Relaxed surfaces of ScAl2GaO6 (R3)

Miller indices refer to the conventional cell with roughly a = 5.0 Å, c = 13.4 Å. A slab's termination, or an adsorbate's site, needn't be the most stable one. Unless it was free, the lattice is the bulk crystal's, which may come from another functional.

A (0001) slab (6 Al, 3 Ga, 18 O and 3 Sc atoms), relaxed in r2SCAN with the first 10 atoms held:
30
Lattice="4.9483 0 0 -2.4742 4.2854 0 0 0 27.6596" pbc="T T F"
Sc 0 2.857 11.95
O 1.468 0.134 12.74
O 4.098 1.204 12.74
O 1.857 2.947 12.74
Al 2.474 1.428 13.615
Al 0 0 14.005
O 3.263 0.112 14.874
O 0.94 1.403 14.874
O 3.22 2.77 14.874
Ga 0 2.857 15.71
Sc 0 0 7.975
O 1.891 0.028 8.248
O 3.978 1.624 8.248
O 1.553 2.633 8.248
Al 0 2.857 9.148
Al 2.474 1.428 9.345
O 0.785 1.511 10.36
O -1.558 2.85 10.36
O 0.773 4.209 10.36
Ga 0 0 11.235
Sc 2.474 1.428 16.42
O -0.645 1.503 17.276
O 1.495 2.975 17.276
O -0.85 4.092 17.276
Al 0 0 18.296
Al 0 2.857 18.49
O 0.71 1.4 19.401
O -1.617 2.971 19.401
O 0.907 4.201 19.401
Ga 2.474 1.428 19.613

A (01-12) slab (6 Al, 3 Ga, 18 O and 3 Sc atoms), relaxed in r2SCAN with the first 10 atoms held:
30
Lattice="4.9483 0 0 0 5.3303 0 0 0 24.4603" pbc="T T F"
O 3.22 1.149 11.068
O 4.098 3.839 11.246
Ga 0 1.902 11.442
Al 2.474 4.698 11.525
O 1.468 3.266 12.149
O 0.94 0.417 12.221
Al 0 4.261 12.94
Sc 2.474 1.761 13.045
O 3.263 5.056 13.311
O 4.331 2.477 13.392
O 0.736 3.331 7.525
O 1.587 0.707 7.639
Ga 2.278 4.263 7.926
Al 0.127 1.685 8.023
O 3.933 0.284 8.435
O 3.398 2.756 8.513
Al 2.485 1.246 9.27
Sc 4.881 4.088 9.381
O 0.797 2.013 9.735
O 1.847 4.763 9.8
O 0.735 4.218 14.691
O 1.58 1.543 14.784
Ga 2.513 4.907 15.093
Al 4.922 2.382 15.172
O 3.937 0.946 15.847
O 3.409 3.412 15.905
Al 2.346 1.919 16.384
Sc 0.15 4.69 16.679
O 0.85 2.815 16.863
O 1.839 0.257 16.987

A (2-1-13) slab (10 Al, 5 Ga, 30 O and 5 Sc atoms), relaxed in r2SCAN with the first 16 atoms held:
50
Lattice="5.3303 0 0 2.2968 8.2573 0 0 0 25.3836" pbc="T T F"
O 3.446 0.407 10.712
O 4.319 3.273 10.845
Sc 1.025 2.68 11.429
Ga 6.495 5.607 11.786
O 3.103 4.928 12.335
O 4.037 8.006 12.472
Al 3.525 0.502 12.608
O 2.53 2.168 12.676
O 5.011 1.662 12.842
Al 3.961 3.346 12.795
O 5.743 4.217 12.88
O 6.616 7.082 13.013
Sc 3.322 6.49 13.597
Ga 1.165 1.159 13.954
O 3.103 0.48 14.503
O 4.037 3.558 14.64
O 6.349 5.73 7.984
O 4.898 0.679 8.089
Ga 4.601 6.032 8.152
O 2.606 2.432 8.294
O 5.654 3.025 8.287
Al 1.221 1.302 8.441
Al 1.707 4.106 8.55
O 4.408 7.807 8.525
O 3.423 4.832 8.641
Ga 4.203 2.272 9.132
Sc 6.612 7.532 9.283
O 0.936 1.109 10.208
O 1.747 4.244 10.367
Al 3.517 4.964 10.532
O 2.609 6.662 10.515
O 5.038 6.106 10.579
Al 4.074 7.821 10.665
Al 5.755 4.271 14.762
Al 6.274 7.176 14.882
O 1.914 5.441 14.952
O 4.827 6.003 14.992
O 2.705 8.016 14.977
O 1.213 2.624 15.127
Sc 3.401 1.73 16.133
Ga 3.225 4.717 16.076
O 6.394 7.461 16.7
O 5.396 4.221 16.806
Al 2.776 8.128 16.828
Al 1 2.598 16.952
O 1.916 0.904 17.136
O 2.604 3.412 17.192
O 4.969 1.506 17.278
O 3.38 6.398 17.308
Sc 5.272 6.082 17.359

A (01-15) slab (10 Al, 5 Ga, 30 O and 5 Sc atoms), relaxed in r2SCAN with the first 20 atoms held:
50
Lattice="4.9483 0 0 2.4742 8.4417 0 0 0 26.2198" pbc="T T F"
O 1.857 3.06 10.987
Al 2.474 4.866 11.343
O 3.414 6.517 11.331
Ga 2.474 8.192 11.263
O 4.098 1.585 11.917
O 5.737 5.425 12.019
O 1.468 0.68 12.487
Al 2.474 2.241 12.536
Sc 4.948 7.379 12.651
O 3.22 4.047 12.887
O 6.805 7.876 13.272
Ga 4.948 4.567 13.547
Al 4.948 1.241 13.628
O 0.94 2.891 13.615
O 4.098 6.401 14.201
O 3.263 1.799 14.303
O 6.416 5.496 14.771
Al 2.474 7.057 14.821
Sc 2.474 3.753 14.935
O 0.745 0.421 15.171
O 2.796 4.451 7.325
O 6.473 8.069 7.791
Sc 2.491 6.171 8.067
Al 4.763 1.11 8.277
O 5.598 2.633 8.304
Ga 2.317 3.382 8.685
O 4.301 6.767 8.708
O 3.242 1.69 9.015
Al 5.001 8.383 9.118
O 1.572 5.24 9.624
O 0.802 0.553 9.713
O 3.921 4.349 10.18
Al 4.915 5.873 10.222
Sc 4.952 2.696 10.409
O 5.719 7.675 10.617
O 4.317 4.238 15.573
Ga 2.453 0.748 15.732
Al 4.972 6.078 15.927
O 5.965 7.679 15.923
O 3.316 6.601 16.549
O 1.687 3.034 16.582
Al 4.993 3.679 17.152
Sc 0.17 0.022 17.516
O 4.42 2.018 17.517
O 5.667 5.304 17.477
O 2.105 0.811 17.664
Al 2.759 2.446 17.87
Ga 2.456 5.697 18.077
O 3.326 4.076 18.356
O 2.366 7.263 18.947
